Relaxed structures: amorphous Co64B26Si10

A learned potential made each cell by melting and quenching, and DFT then relaxed it at 0 K.

A cell of the glass, with its volume free (26 B, 64 Co and 10 Si atoms), relaxed in r2SCAN:
100
Lattice="9.7883 0 0 0 9.7883 0 0 0 9.7883" pbc="T T T"
Co 5.01 0.182 0.15
B 5.496 4.653 0.21
Co 1.447 3.927 0.269
Co 9.083 7.803 0.337
Si 3.104 5.659 0.517
Co 0.869 1.486 0.595
Co 5.15 2.535 0.7
Co 8.68 0.322 0.796
Co 8.721 2.95 0.832
Si 9.497 5.472 0.901
Co 2.771 0.067 1.072
Co 5.149 6.628 1.098
Co 6.718 8.691 1.143
Si 2.933 2.657 1.494
Co 6.861 4.229 1.551
Co 2.441 7.427 1.738
Co 4.376 4.433 2.02
B 0.813 3.058 2.075
Si 4.391 8.727 2.062
Si 0.697 9.198 2.066
Co 6.86 1.218 2.152
Co 7.701 6.395 2.215
Co 1.842 4.926 2.519
B 5.779 2.903 2.622
B 6.074 7.571 2.705
Co 9.106 4.352 2.838
Co 4.356 1.305 2.858
Co 9.271 1.751 2.908
B 5.714 5.828 2.853
Co 8.2 8.692 2.899
Co 1.856 1.245 2.996
B 7.59 2.953 3.008
Co 0.162 7.059 3.028
B 2.115 6.634 3.516
B 3.169 3.785 3.563
Co 4.204 7.023 3.735
Co 5.928 9.338 3.721
B 4.558 4.974 3.942
Co 6.678 4.542 4.006
Co 2.959 9.178 4.018
Co 1.205 3.16 4.216
B 8.362 5.834 4.194
B 3.065 2.177 4.347
Co 0.297 9.464 4.272
Si 7.955 0.593 4.416
Co 6.227 2.061 4.352
Co 6.759 6.986 4.482
Co 0.438 5.313 4.663
Co 8.521 3.225 4.906
Co 2.791 5.293 4.944
B 0.012 1.623 5.006
Co 4.426 3.407 5.132
Co 1.567 7.445 5.2
Co 4.317 0.936 5.455
Co 1.89 1.106 5.544
Co 8.96 7.465 5.473
Co 5.043 8.332 5.607
B 7.235 8.636 5.628
Co 5.15 5.696 5.799
B 3.456 7.012 5.873
B 0.982 9.148 6.065
Co 6.541 0.61 6.221
Co 7.912 5.287 6.191
B 8.359 1.84 6.332
Co 6.423 3.431 6.323
Co 8.928 9.776 6.547
Co 0.447 2.994 6.648
Co 0.761 5.644 6.827
Co 2.837 8.841 6.772
Co 2.827 2.96 6.935
Co 6.802 7.29 7.034
B 8.261 3.423 7.126
B 4.61 4.005 7.08
B 3.306 0.986 7.289
B 2.14 7.065 7.282
B 4.626 7.255 7.283
Co 3.186 5.484 7.454
B 7.072 1.914 7.591
Co 0.501 8.087 7.648
Co 4.962 9.366 7.685
Co 5.045 2.052 7.831
Co 1.263 0.662 7.897
B 1.599 4.239 8.03
Si 8.755 6.574 7.994
Co 5.471 5.548 8.193
Co 8.911 1.763 8.411
Co 7.391 9.435 8.474
B 1.037 2.625 8.596
Co 9.265 4.373 8.564
B 9.379 9.562 8.71
B 3.174 9.691 8.741
Co 6.897 3.617 8.811
Co 3.52 7.667 8.979
Co 3.872 3.917 9.084
Co 1.273 6.251 9.138
Si 5.896 7.753 9.051
Co 2.967 1.827 9.169
Co 7.344 5.941 9.625
Si 1.436 8.577 9.596
Si 6.935 1.487 9.675

A cell of the glass, with its volume free (26 B, 64 Co and 10 Si atoms), relaxed in r2SCAN:
100
Lattice="9.7828 0 0 0 9.7828 0 0 0 9.7828" pbc="T T T"
B 7.014 4.174 0.037
B 2.5 9.427 0.031
Co 3.238 5.743 0.053
Co 8.302 5.746 0.149
Co 1.339 7.759 0.08
B 9.237 2.143 0.209
Co 7.366 9.365 0.233
Co 2.844 1.706 0.347
Co 6.951 2.219 0.35
Co 4.098 8.103 0.552
Co 0.588 0.374 0.702
Co 5.067 0.542 0.781
Co 4.574 3.566 0.876
Co 6.6 7.202 1.239
Co 9.031 7.793 1.277
Co 0.911 2.904 1.417
Si 8.665 3.889 1.419
B 6.665 0.78 1.833
Si 2.508 6.964 1.778
Si 2.605 4.452 1.882
Co 2.866 9.675 1.946
Co 6.552 4.666 2.014
Co 0.45 5.693 2.015
Co 8.552 1.455 2.086
B 8.115 6.1 2.183
Co 4.6 6.172 2.415
B 9.384 9.472 2.367
Si 3.681 1.919 2.453
B 3.992 8.219 2.639
Co 7.416 8.945 2.598
Co 6.023 2.389 2.741
Co 1.026 8.251 2.797
B 5.672 7.922 2.901
Co 1.096 1.14 3.131
B 9.543 2.859 3.216
Co 5.04 0.107 3.25
Co 4.102 3.86 3.504
B 7.048 0.803 3.708
Co 8.565 4.699 3.674
Co 8.827 7.273 3.686
Co 1.377 3.878 3.811
Co 2.522 6.088 3.859
Co 6.666 6.437 3.887
B 0.486 5.93 4.07
Si 2.592 9.158 4.124
Si 6.388 3.947 4.385
Co 9.023 9.666 4.375
Co 8.088 2.284 4.472
Co 4.425 7.799 4.603
Co 6.571 8.799 4.724
Co 3.341 1.614 4.765
B 0.4 2.292 4.787
Co 4.709 5.513 5.019
Co 5.753 1.619 5.147
B 2.91 4.405 5.177
Co 0.883 7.781 5.154
B 4.695 9.698 5.302
B 8.965 6.006 5.382
Co 1.279 0.622 5.535
Co 1.139 5.38 5.832
B 5.999 6.936 5.848
Co 9.102 3.942 5.875
Co 4.55 3.49 6.106
Si 2.98 6.687 6.121
Co 1.784 3.021 6.175
Co 6.994 5.249 6.241
Co 8.01 7.632 6.178
Co 7.496 0.371 6.261
Co 3.048 9.071 6.33
B 4.304 1.068 6.624
Co 9.485 1.851 6.712
Si 7.255 2.654 6.668
Si 9.524 9.262 6.664
Co 5.432 8.518 6.945
B 2.454 1.246 7.032
Co 4.883 5.874 7.428
Co 0.91 7.324 7.439
B 0.524 4.103 7.487
Co 9.024 5.755 7.536
Co 2.524 4.838 7.684
B 7.231 9.135 7.935
Co 6.006 1.067 8.016
Co 3.582 2.538 8.004
Co 3.073 7.605 8.206
Co 1.348 9.75 8.166
Co 5.912 3.559 8.267
B 7.134 5.167 8.294
Co 6.928 7.188 8.398
Co 3.854 0.112 8.455
Co 8.527 3.5 8.531
Co 8.644 0.893 8.575
Co 1.065 2.497 8.665
B 4.174 4.379 8.694
B 4.977 7.28 8.812
Si 9.015 7.999 8.834
B 5.659 8.913 9.047
B 4.896 2.039 9.375
Co 0.804 4.938 9.437
B 2.602 3.712 9.547
Co 5.6 5.579 9.732

A cell of the glass, with its volume free (26 B, 64 Co and 10 Si atoms), relaxed in r2SCAN:
100
Lattice="9.7926 0 0 0 9.7926 0 0 0 9.7926" pbc="T T T"
B 2.132 0.58 0.098
Si 2.329 6.118 0.347
Co 9.101 6.664 0.298
B 9.176 8.644 0.761
Co 6.297 0.177 0.914
B 9.367 2.68 0.925
Si 6.868 6.125 0.913
Co 8.659 0.752 0.96
Co 5.254 7.593 1.347
Co 1.316 8.815 1.337
Co 4.565 2.868 1.382
Co 8.403 4.377 1.391
Co 4.254 5.375 1.419
Si 3.907 9.255 1.54
B 3.189 1.426 1.627
Co 6.922 2.378 1.716
Co 1.18 1.523 1.816
Si 2.365 4.004 1.892
Co 7.647 8.006 1.964
B 9.633 7.608 2.126
Co 0.76 5.77 2.152
Co 2.978 7.177 2.328
Co 5.995 4.426 2.534
B 6.066 9.005 2.637
B 7.268 0.662 2.847
Co 5.101 1.017 3.032
Co 9.018 2.429 2.965
Co 9.177 9.653 3.011
B 9.304 4.531 3.167
Co 2.56 9.776 3.203
B 7.672 3.882 3.268
Co 7.797 5.979 3.434
Co 3.026 2.376 3.505
B 4.891 3.05 3.476
Co 5.51 6.514 3.458
Co 1.069 7.928 3.736
B 1.955 5.967 3.764
B 8.854 7.733 3.755
Co 4.534 8.584 3.784
Co 1.206 3.874 3.932
Co 3.81 4.743 3.974
Co 0.959 1.297 4.233
Co 6.672 2.387 4.151
B 3.465 6.729 4.22
Co 7.094 8.533 4.375
Co 0.077 5.981 4.589
Co 8.379 1.176 5.026
Co 6.166 4.588 4.975
B 9.516 9.168 4.97
Co 8.526 3.902 5.059
B 1.526 9.39 5.14
Co 3.24 0.77 5.441
B 0.166 2.566 5.444
Co 2.95 8.095 5.499
Co 5.842 0.48 5.602
Co 4.618 2.782 5.551
Si 7.308 6.47 5.692
B 4.936 8.465 5.693
B 0.563 4.343 5.802
Co 2.19 5.652 5.829
Co 4.716 6.401 5.803
B 3.798 4.471 6.119
Co 2.132 3.034 6.184
Co 0.667 7.906 6.308
Co 8.2 9.176 6.533
Co 0.55 0.78 6.575
Co 6.817 2.587 6.631
B 7.442 4.514 6.792
Co 9.112 5.535 6.821
B 4.542 1.315 6.975
Co 6.3 8.029 6.998
B 2.096 9.23 7.01
Co 9.457 3.14 7.343
Co 5.465 4.633 7.328
Co 4.145 9.211 7.363
B 1.071 4.641 7.471
Si 3.115 7.049 7.479
Co 2.572 1.208 7.872
Si 8.907 7.452 7.855
Si 8.567 0.924 8.049
Co 2.983 4.64 8.01
Co 6.238 0.762 8.11
B 1.594 3.063 8.158
Co 4.614 2.754 8.276
Co 7.029 6.216 8.261
Co 1.148 6.452 8.289
Co 0.648 9.107 8.736
Si 8.442 4.653 8.88
Co 4.719 6.286 8.993
Si 5.428 8.53 9.1
Co 0.523 1.763 9.217
Co 7.752 8.744 9.164
Co 7.82 2.552 9.297
Co 3.017 8.258 9.454
Co 4.187 0.801 9.59
B 4.119 4.302 9.575
B 5.901 2.028 9.74
Co 0.758 4.331 9.713
Co 2.665 2.718 9.791
Co 6.147 4.187 9.766

A cell of the glass, with its volume free (26 B, 64 Co and 10 Si atoms), relaxed in r2SCAN:
100
Lattice="9.8083 0 0 0 9.8083 0 0 0 9.8083" pbc="T T T"
B 1.903 8.807 0.044
B 3.177 0.149 0.094
B 3.237 4.174 0.079
B 6.48 0.769 0.214
Co 1.179 3.605 0.229
Co 8.729 4.56 0.153
Co 5.115 3.483 0.413
Co 8.369 0.406 0.488
Co 1.175 0.902 0.524
Co 0.1 8.228 0.711
Co 4.633 1.118 0.831
Co 4.146 6.023 0.902
B 5.308 7.636 0.869
B 6.99 4.135 0.978
Co 6.931 6.267 1.089
B 8.98 6.408 1.053
Si 1.991 6.978 1.216
Co 2.904 2.612 1.379
B 0.317 5.05 1.451
Co 6.092 9.225 1.62
Co 3.64 8.607 1.65
Co 9.377 2.499 1.781
Co 6.668 2.119 1.974
Si 8.051 8.106 2.114
Si 9.62 0.218 2.311
B 4.775 2.698 2.433
Si 3.529 4.48 2.352
Si 2.428 0.722 2.509
Co 5.88 4.568 2.557
Co 8.368 4.433 2.708
Co 0.251 6.523 2.831
Co 1.258 4.069 2.9
Co 5.356 7.072 3.023
Co 2.864 6.475 3.225
Co 4.61 0.784 3.252
Co 1.358 8.671 3.326
Co 8.074 1.675 3.695
Co 7.63 6.425 3.72
Si 6.544 9.558 3.734
B 9.484 3.136 3.845
Co 3.112 2.707 3.903
Si 3.62 8.521 3.941
Co 0.692 1.4 4.062
Co 8.763 9.155 4.248
Co 5.79 2.709 4.363
B 6.674 4.609 4.429
Co 4.486 4.828 4.421
Co 9.713 5.016 4.726
B 1.306 3.173 4.796
Co 2.662 0.509 4.915
B 6.001 6.128 5.041
B 4.327 1.573 5.194
Co 2.259 4.978 5.208
Co 1.65 7.201 5.195
Co 8.013 3.458 5.325
Si 9.193 7.222 5.301
Co 6.696 7.976 5.314
Co 4.186 6.929 5.415
Co 7.077 0.783 5.673
Co 4.863 9.478 5.677
Si 9.158 1.384 5.998
Co 0.772 9.293 5.952
Co 3.626 3.235 6.266
B 0.787 3.916 6.28
Co 5.829 4.359 6.409
Co 7.65 5.907 6.379
B 3.879 5.215 6.458
Co 1.526 2.013 6.55
Co 2.978 8.582 6.694
B 3.49 0.98 6.755
Co 5.367 1.831 6.9
Co 0.292 5.758 6.972
Co 8.313 8.618 6.969
B 6.284 9.067 7.065
Si 7.322 2.897 7.345
Co 5.655 7.035 7.302
Co 2.522 6.451 7.356
Co 9.492 3.258 7.834
Co 2.036 4.175 7.902
B 8.573 5.024 8.022
Co 7.21 0.677 8.125
Co 9.672 0.673 8.091
Co 0.769 8.091 8.076
Co 2.21 0.253 8.195
B 5.331 3.434 8.164
Co 4.711 0.023 8.291
Co 4.324 5.126 8.382
B 1.276 2.1 8.606
Co 3.445 2.318 8.654
Co 6.687 4.939 8.729
Co 8.384 6.847 8.828
B 8.759 8.888 8.909
B 5.571 1.853 8.974
Co 3.581 7.83 9.047
Co 6.585 8.408 9.187
B 2.677 5.769 9.344
B 5.587 6.557 9.289
Co 0.746 5.987 9.355
B 9.497 2.134 9.583
Co 7.533 2.59 9.585
